Relaxed surfaces of CsGaO2 (I-42d)

Miller indices refer to the conventional cell with roughly a = 5.8 Å, c = 8.4 Å. A slab's termination, or an adsorbate's site, needn't be the most stable one. Unless it was free, the lattice is the bulk crystal's, which may come from another functional.

A (101) slab (6 Cs, 6 Ga and 12 O atoms), relaxed in r2SCAN+rVV10 with the first 8 atoms held:
24
Lattice="5.7986 0 0 -2.8059 5.0745 0 0 0 29.4636" pbc="T T F"
Cs 2.806 1.765 12.948
O 2.62 4.764 13.542
Cs -0.093 3.475 14.137
Ga 5.612 0.11 15.327
O 1.495 0.828 15.552
O 4.394 1.359 15.921
O 2.527 3.639 16.29
Ga 2.712 1.82 16.516
Cs 0.161 0.003 8.246
O -0.245 3.064 8.718
Cs 3.025 1.72 9.481
Ga 0.016 3.413 10.477
O 1.723 4.164 10.732
O -1.185 4.682 11.166
O -0.249 1.888 11.532
Ga 5.731 0.064 11.76
Cs -0.208 3.558 17.58
O 2.482 1.427 18.309
Cs 5.477 0.255 19.105
Ga 2.527 1.898 20.096
O 4.185 2.616 20.379
O 1.268 3.182 20.434
Ga -0.346 3.737 20.88
O 2.127 0.38 21.039
